Relaxed structures from a DFT study of an ordered monolayer of the thiol C2H6S (R-SH → RS* + ½ H2, R = ethyl) on bare Ag(111)

They can include metastable forms, forms that only their symmetry keeps from distorting, and reference structures, such as a clean host or a free molecule. Many lattices were held, and may come from another functional. Learned potentials proposed many of the starting structures, and made any amorphous part.

A free molecule (2 C, 6 H and 1 S atoms), relaxed in rev-vdW-DF2:
9
pbc="F F F"
S 1.01 -0.002 -1.509
C -0.388 0.002 -0.324
C 0.174 -0.001 1.093
H 0.272 -0.002 -2.64
H -1.008 -0.889 -0.498
H -1.003 0.897 -0.497
H -0.645 0.001 1.827
H 0.798 0.888 1.275
H 0.791 -0.894 1.273

A slab (20 Ag, 4 C, 10 H and 2 S atoms), relaxed in rev-vdW-DF2 with the first 10 atoms held:
36
Lattice="-7.2064 2.4964 0 0 -4.9927 0 0 0 30" pbc="T T F"
Ag -2.882 -3.328 1
Ag 0 -3.328 1
Ag -4.324 -0.832 1
Ag -1.441 -0.832 1
Ag -5.765 1.664 1
Ag -1.441 -4.161 3.354
Ag -5.765 -1.664 3.354
Ag -2.883 -1.664 3.354
Ag 0 -1.664 3.354
Ag -4.324 0.832 3.354
Ag -4.349 -2.55 5.743
Ag -1.449 -2.531 5.706
Ag -5.795 -0.023 5.714
Ag -2.904 -0.035 5.694
Ag -7.199 2.475 5.743
Ag -4.406 -0.905 8.013
Ag -1.412 -0.884 8.008
Ag -0.014 -3.407 8.126
Ag -2.892 -3.3 8.057
Ag -5.744 1.598 8.208
S -2.769 0.038 9.898
S -6.858 0.432 10.237
H -6.151 -1.707 11.15
H -4.813 -0.54 11.109
H -2.684 -2.302 11.264
C -5.876 -0.659 11.363
H -1.092 -4.239 11.458
C -2.177 0.609 11.55
H -3.983 -3.262 12.022
C -2.892 -3.114 11.978
H -2.361 -0.229 12.241
C -6.148 -0.293 12.816
H -2.543 -2.802 12.978
H -5.875 0.755 13.022
H -0.004 -2.914 13.077
H -5.554 -0.939 13.486

A slab (20 Ag, 4 C, 10 H and 2 S atoms), relaxed in rev-vdW-DF2 with the first 10 atoms held:
36
Lattice="-7.2064 2.4964 0 0 -4.9927 0 0 0 30" pbc="T T F"
Ag -2.882 -3.328 1
Ag 0 -3.328 1
Ag -4.324 -0.832 1
Ag -1.441 -0.832 1
Ag -5.765 1.664 1
Ag -1.441 -4.161 3.354
Ag -5.765 -1.664 3.354
Ag -2.883 -1.664 3.354
Ag 0 -1.664 3.354
Ag -4.324 0.832 3.354
Ag -4.332 -2.533 5.707
Ag -1.472 -2.52 5.715
Ag -0.025 -0.056 5.741
Ag -5.787 -0.038 5.694
Ag -2.876 -0.023 5.743
Ag -0.084 -3.405 8.012
Ag -4.297 -0.888 8.007
Ag -2.898 -3.41 8.13
Ag -5.779 1.69 8.057
Ag -1.421 -0.9 8.205
S -5.64 0.04 9.902
S -2.527 -2.057 10.235
H -0.473 -3.006 11.107
H -1.799 -4.187 11.153
H -5.586 -2.297 11.266
C -1.535 -3.136 11.363
H -3.949 0.8 11.427
C -5.027 0.626 11.542
H -6.85 1.706 12.043
C -5.764 1.879 11.982
H -5.176 -0.216 12.236
C -1.807 -2.768 12.815
H -5.407 -2.795 12.978
H -1.535 -1.72 13.02
H -2.868 -2.894 13.078
H -1.21 -3.412 13.485

A slab (20 Ag, 4 C, 10 H and 2 S atoms), relaxed in rev-vdW-DF2 with the first 10 atoms held:
36
Lattice="-7.2064 2.4964 0 0 -4.9927 0 0 0 30" pbc="T T F"
Ag -2.882 -3.328 1
Ag 0 -3.328 1
Ag -4.324 -0.832 1
Ag -1.441 -0.832 1
Ag -5.765 1.664 1
Ag -1.441 -4.161 3.354
Ag -5.765 -1.664 3.354
Ag -2.883 -1.664 3.354
Ag 0 -1.664 3.354
Ag -4.324 0.832 3.354
Ag -1.459 -2.535 5.684
Ag -5.798 -0.041 5.734
Ag -2.921 -0.031 5.684
Ag -7.191 2.461 5.732
Ag -4.342 -2.535 5.766
Ag -1.484 -0.865 7.975
Ag -2.912 -3.368 8.058
Ag -0.024 -3.387 8.101
Ag -4.345 -0.901 8.089
Ag -5.861 1.611 8.167
S -1.517 -3.08 10.127
S -4.751 0.481 10.158
H -5.984 -1.555 10.669
H -2.304 -0.272 10.809
H -0.526 -0.173 10.918
C -1.465 0.36 11.134
C -5.613 -0.716 11.271
H -6.48 -0.182 11.686
H -3.809 -1.741 11.915
C -4.673 -1.218 12.355
C -1.589 -4.3 12.614
H -2.535 -3.776 12.82
H -0.761 -3.661 12.961
H -5.208 -1.936 13.002
H -4.305 -0.396 12.988
H -1.573 -0.238 13.207

A slab (12 Ag, 2 C, 5 H and 1 S atoms), relaxed in rev-vdW-DF2 with the first 6 atoms held:
20
Lattice="-4.3238 2.4964 0 0 -4.9927 0 0 0 30" pbc="T T F"
Ag 0 -3.328 1
Ag -1.441 -0.832 1
Ag -2.882 1.664 1
Ag -2.883 -1.664 3.354
Ag 0 -1.664 3.354
Ag -1.441 0.832 3.354
Ag -4.301 -2.498 5.75
Ag -1.441 -2.51 5.715
Ag -2.907 -0.007 5.741
Ag -1.446 -0.859 8.004
Ag -2.921 1.677 8.132
Ag -4.292 -0.808 8.153
S -1.456 -3.745 10.139
H -1.852 -1.398 10.688
C -1.645 -2.302 11.28
H -3.836 0.52 11.531
H -2.543 -2.518 11.881
C -0.412 -2.123 12.15
H -0.246 -3.001 12.795
H -0.54 -1.237 12.797

A slab (12 Ag, 2 C, 5 H and 1 S atoms), relaxed in rev-vdW-DF2 with the first 6 atoms held:
20
Lattice="-4.3238 2.4964 0 0 -4.9927 0 0 0 30" pbc="T T F"
Ag 0 -3.328 1
Ag -1.441 -0.832 1
Ag -2.882 1.664 1
Ag -2.883 -1.664 3.354
Ag 0 -1.664 3.354
Ag -1.441 0.832 3.354
Ag -1.441 -2.51 5.716
Ag -2.908 -0.008 5.743
Ag -4.303 -2.499 5.752
Ag -1.447 -0.861 8.009
Ag -2.922 1.676 8.128
Ag -4.293 -0.807 8.158
S -1.463 -3.768 10.137
H -1.976 -1.45 10.713
C -1.681 -2.338 11.292
H -3.892 0.625 11.43
H -2.53 -2.612 11.939
C -0.419 -2.082 12.097
H -0.158 -2.951 12.723
H -0.571 -1.21 12.758

A slab (12 Ag, 2 C, 5 H and 1 S atoms), relaxed in rev-vdW-DF2 with the first 6 atoms held:
20
Lattice="-4.3238 2.4964 0 0 -4.9927 0 0 0 30" pbc="T T F"
Ag 0 -3.328 1
Ag -1.441 -0.832 1
Ag -2.882 1.664 1
Ag -2.883 -1.664 3.354
Ag 0 -1.664 3.354
Ag -1.441 0.832 3.354
Ag -1.458 -2.488 5.716
Ag -2.873 0.023 5.748
Ag -0.019 -0.023 5.745
Ag -0.023 -3.322 7.993
Ag -2.89 1.627 8.15
Ag -1.413 -0.812 8.156
S -2.451 -1.923 10.167
H -0.329 -3.054 10.597
C -1.177 -2.741 11.224
H -1.649 -3.655 11.622
H -0.247 -0.901 11.908
C -0.704 -1.811 12.33
H -4.268 0.172 12.945
H -1.535 -1.513 12.99

A slab (28 Ag, 4 C, 10 H and 2 S atoms), relaxed in rev-vdW-DF2 with the first 14 atoms held:
44
Lattice="-10.089 -2.4964 0 0 -4.9927 0 0 0 30" pbc="T T F"
Ag -7.206 -5.825 1
Ag -4.324 -5.825 1
Ag -8.648 -3.328 1
Ag -5.765 -3.328 1
Ag -2.882 -3.328 1
Ag 0 -3.328 1
Ag -1.441 -0.832 1
Ag -8.648 -6.657 3.354
Ag -7.206 -4.161 3.354
Ag -4.324 -4.161 3.354
Ag -1.441 -4.161 3.354
Ag -5.765 -1.664 3.354
Ag -2.883 -1.664 3.354
Ag 0 -1.664 3.354
Ag -8.655 -5.027 5.738
Ag -5.805 -4.991 5.738
Ag -2.882 -5.017 5.713
Ag -0.038 -4.977 5.745
Ag -7.223 -2.505 5.715
Ag -4.356 -2.513 5.697
Ag -1.449 -2.5 5.715
Ag -4.336 -5.842 8.016
Ag -8.685 -3.352 7.999
Ag -2.943 -3.359 8.017
Ag -5.766 -3.371 8.128
Ag -1.5 -0.825 8.128
Ag -7.237 -5.818 8.161
Ag -0.007 -3.361 8.165
S -6.689 -2.257 10.18
S -1.103 -2.257 10.159
H -4.626 -5.96 10.484
H -9.463 -3.08 10.626
C -10.024 -3.802 11.24
H -4.085 -3.328 11.212
C -5.299 -1.528 11.157
H -8.454 -5.301 11.299
H -5.765 -5.79 11.839
C -4.539 -2.607 11.912
H -0.58 -0.727 11.921
C -9.087 -4.729 11.996
H -3.724 -2.158 12.504
H -9.65 -5.445 12.616
H -5.207 -3.155 12.595
H -8.428 -4.138 12.654

A slab (28 Ag, 4 C, 10 H and 2 S atoms), relaxed in rev-vdW-DF2 with the first 14 atoms held:
44
Lattice="-10.089 -2.4964 0 0 -4.9927 0 0 0 30" pbc="T T F"
Ag -7.206 -5.825 1
Ag -4.324 -5.825 1
Ag -8.648 -3.328 1
Ag -5.765 -3.328 1
Ag -2.882 -3.328 1
Ag 0 -3.328 1
Ag -1.441 -0.832 1
Ag -8.648 -6.657 3.354
Ag -7.206 -4.161 3.354
Ag -4.324 -4.161 3.354
Ag -1.441 -4.161 3.354
Ag -5.765 -1.664 3.354
Ag -2.883 -1.664 3.354
Ag 0 -1.664 3.354
Ag -8.679 -5.015 5.686
Ag -5.771 -4.994 5.746
Ag -0.043 -4.976 5.739
Ag -7.219 -2.522 5.691
Ag -4.358 -2.503 5.715
Ag -1.457 -2.499 5.724
Ag -2.909 -5.044 5.77
Ag -7.267 -5.844 8.017
Ag -2.917 -3.364 8.002
Ag -8.664 -3.341 7.995
Ag -10.086 -5.852 8.14
Ag -5.823 -3.394 8.123
Ag -4.325 -5.85 8.174
Ag -1.473 -0.823 8.169
S -0.671 -2.087 10.213
S -5.384 -2.008 10.169
H -9.008 -2.885 10.484
H -3.324 -3.281 10.555
H -7.801 -5.116 10.689
C -9.402 -3.704 11.112
C -4.176 -2.974 11.187
H -4.702 -3.889 11.503
C -8.294 -4.643 11.557
H -9.9 -3.231 11.975
H -3.155 -1.253 12.022
H -7.522 -4.085 12.113
H -8.683 -5.447 12.202
C -3.7 -2.145 12.368
H -3.015 -2.741 12.994
H -4.547 -1.82 12.993

A slab (28 Ag, 4 C, 10 H and 2 S atoms), relaxed in rev-vdW-DF2 with the first 14 atoms held:
44
Lattice="-10.089 -2.4964 0 0 -4.9927 0 0 0 30" pbc="T T F"
Ag -7.206 -5.825 1
Ag -4.324 -5.825 1
Ag -8.648 -3.328 1
Ag -5.765 -3.328 1
Ag -2.882 -3.328 1
Ag 0 -3.328 1
Ag -1.441 -0.832 1
Ag -8.648 -6.657 3.354
Ag -7.206 -4.161 3.354
Ag -4.324 -4.161 3.354
Ag -1.441 -4.161 3.354
Ag -5.765 -1.664 3.354
Ag -2.883 -1.664 3.354
Ag 0 -1.664 3.354
Ag -8.653 -4.998 5.749
Ag -5.791 -5.019 5.706
Ag -0.03 -4.997 5.712
Ag -4.368 -2.512 5.696
Ag -1.471 -2.49 5.701
Ag -2.915 -5.032 5.756
Ag -7.259 -2.507 5.759
Ag -5.79 -3.377 8.011
Ag -2.92 -3.325 8.039
Ag -0.059 -3.303 8.012
Ag -4.329 -5.836 8.118
Ag -1.51 -0.827 8.136
Ag -7.283 -5.812 8.162
Ag -8.662 -3.33 8.175
S -5.749 -6.321 10.132
S -0.08 -0.413 10.169
H -3.341 -4.571 10.808
H -0.806 -2.67 10.793
H -5.801 -4.017 10.947
H -8.413 -5.217 11.111
C -5.413 -4.966 11.349
C -0.298 -1.847 11.319
C -3.936 -4.861 11.691
C -9.06 -4.8 11.899
H -3.543 -5.823 12.06
H -0.977 -1.473 12.103
H -6.01 -5.232 12.236
H -8.529 -3.963 12.383
H -3.78 -4.096 12.472
H -9.227 -5.593 12.648
